Relaxed surfaces of AlRhFe2Pt2 (P2/m)

Miller indices refer to the conventional cell with roughly a = 4.5 Å, b = 2.8 Å, c = 6.6 Å, beta = 98.0°. A slab's termination, or an adsorbate's site, needn't be the most stable one. Unless it was free, the lattice is the bulk crystal's, which may come from another functional.

A (001) slab (2 Al, 4 Fe, 4 Pt and 2 Rh atoms, net moment 14.7 μB), relaxed in RPBE:
12
Lattice="2.918 0 0 0 4.4665 0 0 0 25.5092" pbc="T T F"
Fe 0 2.301 7.249
Pt 1.459 0.069 7.387
Al 0 0.057 9.44
Rh 1.459 2.304 9.47
Pt 1.459 0.174 11.542
Fe 0 2.4 11.761
Fe 0 0.902 13.748
Pt 1.459 3.128 13.967
Rh 1.459 0.999 16.039
Al 0 3.245 16.069
Pt 1.459 3.234 18.122
Fe 0 1.002 18.261

A (001) slab with O added as an adsorbate (8 Al, 16 Fe, 1 O, 16 Pt and 8 Rh atoms, net moment 58.9 μB), relaxed in RPBE with the first 24 atoms held:
49
Lattice="5.8359 4.4665 0 -5.8359 4.4665 0 0 0 25.5092" pbc="T T F"
Fe -2.918 2.301 5.999
Fe 0 2.301 5.999
Fe 2.918 2.301 5.999
Fe 0 6.767 5.999
Pt -4.377 4.535 6.137
Pt -1.459 4.535 6.137
Pt 1.459 4.535 6.137
Pt 4.377 4.535 6.137
Al 0 0.057 8.19
Rh -1.459 2.304 8.22
Rh 1.459 2.304 8.22
Al -2.918 4.524 8.19
Al 0 4.524 8.19
Al 2.918 4.524 8.19
Rh -1.459 6.77 8.22
Rh 1.459 6.77 8.22
Pt -4.377 4.641 10.292
Pt -1.459 4.641 10.292
Pt 1.459 4.641 10.292
Pt 4.377 4.641 10.292
Fe -2.918 2.4 10.511
Fe 0 2.4 10.511
Fe 2.918 2.4 10.511
Fe 0 6.867 10.511
Fe 0.011 0.905 12.505
Fe -2.929 5.371 12.505
Fe -0.01 5.372 12.505
Fe 2.928 5.372 12.505
Pt -1.455 3.134 12.709
Pt 1.459 3.137 12.711
Pt -1.463 7.6 12.709
Pt 1.459 7.576 12.713
Al -2.921 3.289 14.791
Al 0.005 3.264 14.815
Al 2.913 3.264 14.815
Rh -4.377 5.51 14.804
Rh -1.469 5.512 14.803
Rh 1.459 5.464 14.813
Rh 4.387 5.512 14.803
Al 0.003 7.756 14.791
Pt -1.485 3.35 16.837
Pt 1.459 7.717 16.842
Pt -1.433 7.817 16.837
Pt 1.459 3.482 16.898
Fe -0.062 5.583 16.995
Fe 2.98 5.583 16.995
Fe 0.026 1.092 17.119
Fe -2.944 5.558 17.119
O 1.459 1.761 18.183

A (001) slab (8 Al, 16 Fe, 16 Pt and 8 Rh atoms, net moment 58.7 μB), relaxed in RPBE with the first 24 atoms held:
48
Lattice="5.8359 4.4665 0 -5.8359 4.4665 0 0 0 25.5092" pbc="T T F"
Fe -2.918 2.301 5.999
Fe 0 2.301 5.999
Fe 2.918 2.301 5.999
Fe 0 6.767 5.999
Pt -4.377 4.535 6.137
Pt -1.459 4.535 6.137
Pt 1.459 4.535 6.137
Pt 4.377 4.535 6.137
Al 0 0.057 8.19
Rh -1.459 2.304 8.22
Rh 1.459 2.304 8.22
Al -2.918 4.524 8.19
Al 0 4.524 8.19
Al 2.918 4.524 8.19
Rh -1.459 6.77 8.22
Rh 1.459 6.77 8.22
Pt -4.377 4.641 10.292
Pt -1.459 4.641 10.292
Pt 1.459 4.641 10.292
Pt 4.377 4.641 10.292
Fe -2.918 2.4 10.511
Fe 0 2.4 10.511
Fe 2.918 2.4 10.511
Fe 0 6.867 10.511
Fe 0.003 0.885 12.499
Fe -2.921 5.352 12.499
Fe -0.003 5.352 12.5
Fe 2.921 5.352 12.5
Pt -1.46 3.111 12.718
Pt 1.459 3.113 12.719
Pt -1.458 7.578 12.718
Pt 1.459 7.575 12.719
Al -2.918 3.222 14.824
Al -0.001 3.232 14.821
Al 2.919 3.232 14.821
Rh -4.377 5.451 14.789
Rh -1.465 5.453 14.791
Rh 1.459 5.453 14.793
Rh 4.383 5.453 14.791
Al 0 7.689 14.824
Pt -1.457 3.237 16.877
Pt 1.459 3.243 16.874
Pt -1.461 7.703 16.877
Pt 1.459 7.698 16.878
Fe 0.014 1.006 17.012
Fe -2.932 5.472 17.012
Fe -0.01 5.472 17.014
Fe 2.928 5.472 17.014
